Relaxed structures: Rh(001) on Ca-ended CaZrO3(010) (orthorhombic perovskite structure)

The metal film is strained to fit the substrate, and the learned potential PET-MAD placed it. DFT then relaxed the substrate's upper half and the film's two nearest planes, with the rest of the film rigid.

The substrate's slab alone (16 Ca, 48 O and 16 Zr atoms), relaxed in r2SCAN+rVV10:
80
Lattice="5.5648 5.7553 0 -5.5648 5.7553 0 0 0 33.4233" pbc="T T F"
O 1.073 3.999 5.5
O -3.855 6.876 5.5
O 1.71 6.877 5.5
O 1.073 9.755 5.5
Zr 2.654 2.89 5.963
Zr -5.436 5.767 5.963
Zr 0.129 5.768 5.963
Zr 2.654 8.645 5.963
O -1.201 1.574 6.319
O -1.581 4.452 6.319
O 3.983 4.452 6.319
O -1.201 7.329 6.319
Ca -0.157 3.131 7.749
Ca -2.625 6.009 7.749
Ca 2.939 6.009 7.749
Ca -0.157 8.887 7.749
O 2.148 2.656 7.872
O -4.93 5.534 7.872
O 0.634 5.534 7.872
O 2.148 8.412 7.872
O -1.117 1.706 9.384
O -1.665 4.584 9.385
O 3.899 4.584 9.385
O -1.117 7.461 9.384
Zr -0.002 5.741 9.888
Zr -2.78 8.618 9.888
Zr 2.785 8.618 9.888
Zr -0.002 11.496 9.888
O 1.128 4.059 10.365
O -3.911 6.937 10.366
O 1.654 6.937 10.366
O 1.128 9.814 10.365
Ca 0.076 2.578 11.867
O -2.177 3.12 11.867
Ca -2.859 5.455 11.867
Ca 2.706 5.455 11.867
O -0.605 5.998 11.867
O 4.96 5.998 11.867
Ca 0.076 8.333 11.867
O -2.178 8.875 11.867
O 1.095 4.026 13.403
O -3.878 6.904 13.403
O 1.687 6.904 13.403
O 1.095 9.781 13.403
Zr 2.779 2.88 13.874
Zr -5.561 5.757 13.873
Zr 0.003 5.757 13.873
Zr 2.779 8.635 13.874
O -1.097 1.727 14.332
O -1.686 4.605 14.332
O 3.879 4.605 14.332
O -1.097 7.482 14.332
O 2.183 2.634 15.861
Ca -0.068 3.182 15.856
O -4.966 5.512 15.861
O 0.599 5.512 15.861
Ca -2.714 6.059 15.855
Ca 2.85 6.059 15.855
O 2.183 8.389 15.861
Ca -0.068 8.937 15.856
O -1.039 1.801 17.47
O -1.744 4.679 17.47
O 3.821 4.679 17.47
O -1.04 7.557 17.47
Zr 2.763 2.861 17.902
Zr -5.546 5.738 17.902
Zr 0.019 5.738 17.902
Zr 2.763 8.616 17.902
O 1.04 3.982 18.322
O -3.823 6.86 18.322
O 1.742 6.86 18.322
O 1.04 9.738 18.322
Ca -0.135 2.521 19.669
Ca -2.648 5.398 19.669
Ca 2.917 5.399 19.669
Ca -0.135 8.276 19.669
O -2.242 3.173 19.832
O -0.542 6.051 19.832
O 5.023 6.051 19.832
O -2.242 8.928 19.832

The strained film alone (36 Rh atoms), relaxed in r2SCAN+rVV10:
36
Lattice="5.5648 5.7553 0 -5.5648 5.7553 0 0 0 33.4233" pbc="T T F"
Rh -0.532 2.797 22.14
Rh -2.387 4.716 22.14
Rh 1.323 4.716 22.14
Rh -4.242 6.634 22.14
Rh -0.532 6.634 22.14
Rh 3.178 6.634 22.14
Rh -2.387 8.553 22.14
Rh 1.323 8.553 22.14
Rh -0.532 10.471 22.14
Rh -0.534 0.878 23.979
Rh -2.389 2.796 23.979
Rh 1.321 2.796 23.979
Rh -4.244 4.715 23.979
Rh -0.534 4.715 23.979
Rh 3.176 4.715 23.979
Rh -2.389 6.633 23.979
Rh 1.321 6.633 23.979
Rh -0.534 8.552 23.979
Rh -0.534 2.797 25.884
Rh -2.389 4.715 25.884
Rh 1.321 4.715 25.884
Rh -4.244 6.634 25.884
Rh -0.534 6.634 25.884
Rh 3.176 6.634 25.884
Rh -2.389 8.552 25.884
Rh 1.321 8.552 25.884
Rh -0.534 10.47 25.884
Rh -0.534 0.878 27.779
Rh -2.389 2.797 27.779
Rh 1.321 2.797 27.779
Rh -4.244 4.715 27.779
Rh -0.534 4.715 27.779
Rh 3.176 4.715 27.779
Rh -2.389 6.634 27.779
Rh 1.321 6.634 27.779
Rh -0.534 8.552 27.779
